Relaxed structures: amorphous Fe66B24P10

A learned potential made each cell by melting and quenching, and DFT then relaxed it at 0 K.

A cell of the glass, with its volume free (24 B, 66 Fe and 10 P atoms), relaxed in r2SCAN:
100
Lattice="10.0933 0 0 0 10.0933 0 0 0 10.0933" pbc="T T T"
P 1.843 6.144 0.107
Fe 6.988 1.596 0.226
Fe 9.082 0.195 0.329
B 5.824 5.72 0.39
Fe 7.419 4.066 0.64
Fe 0.024 7.626 0.577
Fe 6.39 9.041 0.622
Fe 9.887 4.955 0.71
Fe 2.939 2.068 0.785
Fe 1.302 9.873 0.905
Fe 3.732 5.314 1.02
Fe 7.733 6.456 1.137
B 8.309 8.499 1.325
Fe 3.807 9.602 1.293
B 5.553 0.765 1.507
B 8.392 2.242 1.512
Fe 0.369 2.373 1.603
Fe 2.532 7.591 1.83
P 4.424 3.316 2.048
Fe 5.205 7.289 2.092
Fe 7.66 0.227 2.272
B 2.028 1.21 2.311
Fe 5.868 4.961 2.31
B 0.37 0.563 2.55
Fe 6.475 2.376 2.736
Fe 9.847 8.692 2.722
P 1.721 5.619 2.753
Fe 8.362 4.062 2.862
Fe 2.506 3.51 3.044
Fe 9.601 6.196 2.951
Fe 3.936 1.401 3.08
B 7.472 5.876 3.212
Fe 7.418 7.901 3.171
Fe 5.603 9.727 3.296
P 0.361 3.684 3.433
Fe 2.016 9.526 3.368
Fe 8.99 1.766 3.528
Fe 3.674 5.927 3.771
P 3.878 8.273 3.764
B 0.05 0.115 4.2
B 7.094 0.936 4.198
Fe 1.345 1.697 4.231
B 6.767 4.572 4.157
Fe 4.912 3.798 4.379
Fe 1.441 7.283 4.358
B 9.337 7.518 4.462
Fe 5.8 6.469 4.643
Fe 8.334 9.483 4.696
Fe 5.345 1.539 5.107
B 0.035 5.957 5.143
Fe 3.363 0.179 5.234
P 3.17 2.683 5.19
Fe 7.419 2.876 5.209
Fe 8.161 5.592 5.278
Fe 9.947 3.663 5.612
P 7.453 7.681 5.729
Fe 5.72 9.179 5.723
Fe 1.038 9.309 5.763
B 7.21 0.794 5.943
Fe 3.424 7.592 5.91
Fe 9.348 1.136 5.975
B 6.329 4.685 5.966
Fe 4.192 5.129 6.216
Fe 1.674 5.715 6.356
Fe 9.635 7.495 6.493
Fe 1.495 1.805 6.649
B 2.557 3.729 6.834
B 9.64 5.447 6.883
P 4.744 0.738 7.11
Fe 5.675 2.974 7.125
Fe 7.973 9.389 7.148
Fe 8.132 3.936 7.239
Fe 5.496 6.962 7.175
B 1.828 7.899 7.324
B 9.717 2.382 7.522
Fe 2.714 9.898 7.601
Fe 7.818 1.54 7.882
Fe 0.749 4.046 7.94
B 3.745 8.082 7.953
Fe 3.01 6.201 8.211
P 3.97 4.234 8.286
Fe 5.804 9.012 8.273
Fe 0.235 9.247 8.279
Fe 6.127 5.016 8.406
Fe 3.073 2.255 8.496
Fe 0.492 6.624 8.456
Fe 8.429 5.717 8.828
B 6.966 3.134 8.896
Fe 0.887 1.341 9.057
B 7.379 10.041 9.109
Fe 8.264 8.113 9.233
B 6.519 6.945 9.31
B 4.006 9.21 9.295
Fe 4.945 0.935 9.455
Fe 9.093 2.872 9.527
Fe 2.169 8.314 9.45
B 2.799 0.375 9.618
Fe 4.51 7.287 9.822
P 1.362 3.388 10.017
Fe 5.165 3.502 10.053

A cell of the glass, with its volume free (24 B, 66 Fe and 10 P atoms), relaxed in r2SCAN:
100
Lattice="10.079 0 0 0 10.079 0 0 0 10.079" pbc="T T T"
Fe 2.016 1.762 0.067
Fe 9.6 4.735 0.372
B 0.248 0.256 0.472
Fe 1.362 6.879 0.64
Fe 2.357 9.279 0.594
Fe 6.986 2.253 0.655
B 3.654 3.06 0.782
Fe 2.031 4.539 0.989
Fe 3.798 6.825 1.089
B 8.839 9.158 1.054
Fe 7.056 4.994 1.162
Fe 4.629 0.924 1.408
Fe 8.872 6.953 1.426
Fe 6.893 9.884 1.356
B 1.264 0.868 1.803
B 4.251 8.851 1.829
Fe 6.166 7.675 1.92
Fe 8.984 1.01 1.998
Fe 0.29 3.066 1.986
Fe 5.324 3.212 2.099
B 3.687 4.371 2.076
B 8.873 4.75 2.241
Fe 0.536 8.928 2.195
B 2.537 7.948 2.316
Fe 2.773 2.318 2.479
B 6.441 1.467 2.553
Fe 5.253 5.642 2.715
Fe 0.431 5.716 2.84
Fe 7.811 3.116 2.863
Fe 2.702 5.906 3.087
Fe 8.235 8.714 3.124
Fe 2.905 9.982 3.069
B 9.753 7.475 3.376
Fe 5.726 9.707 3.445
Fe 7.734 5.901 3.488
Fe 4.173 7.854 3.739
Fe 0.958 0.972 3.821
Fe 1.487 3.739 4.044
Fe 7.701 0.88 4.091
Fe 4.844 1.808 4.106
P 6.253 4.145 4.058
P 6.552 7.64 4.183
Fe 1.572 7.751 4.21
P 9.448 2.333 4.269
Fe 3.9 4.053 4.282
B 2.666 2.057 4.502
B 9.817 8.926 4.507
Fe 9.339 4.47 4.655
P 4.04 9.891 5.045
P 3.583 6.316 5.199
Fe 9.224 6.898 5.213
B 1.206 9.516 5.182
Fe 5.913 5.872 5.519
Fe 1.44 5.771 5.662
Fe 7.915 9.09 5.669
Fe 5.919 3.102 5.949
Fe 5.454 8.422 5.946
Fe 9.74 0.682 6.001
B 7.931 5.343 5.966
B 0.625 3.857 6.081
Fe 2.258 0.811 6.161
P 6.989 1.085 6.235
Fe 2.799 3.2 6.304
Fe 8.611 2.953 6.495
Fe 2.924 8.282 6.487
Fe 0.357 8.419 6.738
Fe 4.638 0.976 6.976
Fe 3.524 5.461 7.336
B 1.519 4.604 7.411
Fe 9.483 5.072 7.351
Fe 8.068 7.292 7.353
Fe 6.739 4.766 7.554
Fe 0.759 2.644 7.742
B 8.867 9.498 7.697
P 4.821 3.478 7.816
B 4.658 8.863 7.787
B 9.019 1.376 7.871
Fe 5.659 7.035 7.879
Fe 6.633 9.554 7.858
B 2.632 1.741 8.021
Fe 1.241 6.581 8.137
Fe 6.888 2.066 8.25
Fe 0.756 0.373 8.431
B 1.74 8.572 8.524
Fe 3.203 9.997 8.613
Fe 2.77 3.699 8.847
Fe 3.437 7.471 8.836
P 9.264 6.467 9.18
Fe 4.515 1.903 9.33
P 7.819 3.91 9.354
Fe 8.28 0.304 9.506
B 2.732 5.699 9.512
Fe 9.979 8.497 9.463
B 6.173 0.64 9.652
B 0.926 3.486 9.729
Fe 7.555 8.031 9.667
Fe 9.459 2.268 9.799
Fe 5.04 8.952 9.902
Fe 4.669 4.732 9.993
P 5.816 6.619 10.065

A cell of the glass, with its volume free (24 B, 66 Fe and 10 P atoms), relaxed in r2SCAN:
100
Lattice="10.0689 0 0 0 10.0689 0 0 0 10.0689" pbc="T T T"
Fe 7.041 5.052 0.319
B 6.695 10.042 0.335
B 4.848 2.467 0.426
B 7.653 8.511 0.371
Fe 8.604 3.048 0.641
Fe 1.011 4.39 0.802
P 9.254 5.521 0.844
Fe 10.014 8.434 0.802
Fe 2.01 0.419 0.889
Fe 2.973 7.648 1.045
B 7.659 1.265 1.126
Fe 4.358 4.485 1.249
Fe 5.614 8.259 1.363
Fe 9.774 0.884 1.462
P 1.494 2.439 1.648
B 2.56 5.602 1.562
Fe 7.873 6.966 1.715
Fe 6.32 3.243 1.774
Fe 5.734 0.867 1.901
P 3.729 9.688 1.944
Fe 3.688 2.106 2.124
Fe 7.864 9.508 2.166
B 6.222 5.421 2.257
Fe 8.199 4.758 2.73
Fe 0.538 6.108 2.753
B 2.542 6.71 2.878
Fe 1.448 8.638 3.045
Fe 10.042 3.168 3.092
Fe 7.762 1.872 3.177
Fe 4.387 5.829 3.191
Fe 2.409 4.3 3.282
B 5.527 2.236 3.479
Fe 4.036 8.085 3.497
P 6.104 9.37 3.485
P 9.538 0.168 3.564
Fe 1.65 1.04 3.605
Fe 9.06 7.853 3.594
Fe 6.52 7.069 3.727
Fe 4.138 0.528 3.941
Fe 6.046 4.206 4.145
P 8.334 3.516 4.59
Fe 3.93 2.813 4.743
B 0.531 7.161 4.686
B 3.912 4.852 4.917
Fe 2.369 6.338 4.918
P 1.522 3.017 5.007
Fe 0.171 4.919 4.986
Fe 7.846 9.51 5.043
Fe 9.582 1.734 5.286
Fe 2.735 8.863 5.266
Fe 5.319 9.048 5.484
Fe 0.234 9.266 5.486
Fe 6.768 2.07 5.638
P 6.954 5.969 5.663
Fe 4.796 6.709 5.769
P 4.708 1.025 5.995
Fe 2.28 1.152 6.065
B 1.251 7.574 6.244
Fe 9.124 6.964 6.318
Fe 5.237 4.262 6.53
B 3.316 5.396 6.497
B 8.432 0.686 6.594
Fe 7.865 4.209 6.615
Fe 6.925 7.952 6.758
B 9.617 5 6.936
Fe 0.547 3.114 7.12
B 8.616 9.083 7.126
B 1.881 9.314 7.097
Fe 1.327 5.647 7.365
Fe 6.536 0.426 7.451
Fe 0.194 0.544 7.542
Fe 2.93 3.666 7.536
Fe 2.937 7.354 7.508
Fe 4.024 9.547 7.495
B 6.437 2.841 7.62
B 5 7.525 7.756
Fe 4.547 1.993 7.926
B 4.35 5.698 7.889
Fe 8.459 2.212 7.98
Fe 0.283 8.242 7.969
Fe 6.606 5.953 8.051
Fe 2.296 1.142 8.454
B 7.323 3.85 8.744
Fe 9.259 4.572 8.833
B 1.322 3.995 8.869
Fe 6.204 8.643 8.95
Fe 5.167 4.042 9.042
Fe 8.616 7.109 9.145
B 4.182 8.367 9.219
Fe 2.199 8.962 9.189
Fe 8.512 0.106 9.374
Fe 0.421 2.213 9.546
Fe 2.785 5.346 9.526
P 1.232 6.942 9.525
B 0.506 0.096 9.592
Fe 6.556 1.967 9.588
Fe 4.826 6.532 9.761
Fe 4.443 0.388 9.885
Fe 2.941 2.873 9.947
B 6.745 7.029 10.059

A cell of the glass, with its volume free (24 B, 66 Fe and 10 P atoms), relaxed in r2SCAN:
100
Lattice="10.0802 0 0 0 10.0802 0 0 0 10.0802" pbc="T T T"
Fe 9.511 6.332 0.003
Fe 1.802 9.549 0.228
Fe 7.304 1.842 0.272
Fe 7.326 7.879 0.259
B 3.841 9.297 0.594
B 9.235 2.817 0.701
Fe 9.528 8.869 0.757
Fe 5.803 3.526 1.173
Fe 2.051 5.189 1.219
Fe 4.769 1.185 1.434
Fe 4.5 5.586 1.468
Fe 7.085 5.859 1.454
Fe 1.198 2.557 1.591
B 8.791 7.153 1.742
Fe 7.309 9.921 1.844
Fe 9.286 1.103 1.905
Fe 9.738 4.87 1.857
Fe 0.815 7.286 1.892
P 3.565 3.312 2.038
Fe 5.368 8.769 2.004
Fe 3.345 7.625 2.172
B 0.809 9.522 2.159
B 6.662 1.711 2.292
B 7.268 7.807 2.446
Fe 7.963 3.309 2.45
Fe 2.857 9.994 2.453
B 2.122 6.35 3.101
P 6.199 4.723 3.218
Fe 9.166 8.782 3.177
B 5.784 0.465 3.369
Fe 8.317 6.233 3.548
Fe 5.568 6.8 3.509
Fe 2.607 2.156 3.597
Fe 5.398 2.648 3.698
Fe 10.01 3.121 3.712
Fe 3.339 4.779 3.679
Fe 0.523 0.611 3.864
Fe 1.571 8.394 3.945
Fe 7.932 1.148 3.994
B 4.158 0.954 4.204
Fe 0.765 5.59 4.307
Fe 6.949 8.848 4.267
Fe 4.363 8.961 4.272
B 2.51 0.283 4.503
Fe 7.538 3.943 4.847
Fe 3.22 6.827 4.82
P 1.784 3.688 4.984
Fe 5.139 4.99 5.365
Fe 9.687 8.096 5.405
Fe 5.853 0.939 5.495
P 8.963 5.522 5.517
B 5.092 7.138 5.568
Fe 7.102 6.713 5.718
B 1.237 9.716 5.666
Fe 3.871 2.663 5.764
Fe 1.414 1.727 5.902
B 5.929 3.122 5.962
P 7.793 2.16 6.162
B 0.697 6.368 6.217
B 3.841 8.228 6.211
Fe 3.517 0.17 6.271
Fe 2.532 5.208 6.399
Fe 9.48 0.593 6.518
Fe 5.762 8.805 6.508
Fe 1.874 8.022 6.588
P 7.981 8.712 6.698
Fe 0.106 4.123 6.804
B 5.754 5.924 7.091
Fe 7.276 4.569 7.324
Fe 8.973 6.646 7.427
B 5.197 0.298 7.481
Fe 3.997 6.657 7.519
Fe 6.144 2.021 7.74
Fe 2.28 3.191 7.665
Fe 4.741 4.019 7.671
Fe 1.589 0.223 7.806
B 0.445 2.126 7.755
Fe 6.646 7.425 8.136
Fe 8.576 2.722 8.304
Fe 1.121 6.143 8.301
Fe 9.766 8.718 8.404
Fe 3.803 8.935 8.356
Fe 3.841 1.4 8.467
B 9.201 4.943 8.54
B 1.8 8.298 8.558
P 3.024 5.098 8.962
B 6.437 3.454 9.148
B 7.786 6.054 9.109
Fe 5.733 5.483 9.383
Fe 9.874 1.107 9.527
Fe 0.564 3.783 9.514
Fe 5.737 10.049 9.543
P 1.913 1.764 9.554
B 5.294 2.205 9.639
P 8.014 9.94 9.628
Fe 2.935 7.171 9.922
B 0.906 7.66 9.88
P 5.094 7.74 9.95
Fe 3.486 3.271 10.015
Fe 8.006 4.264 10.062
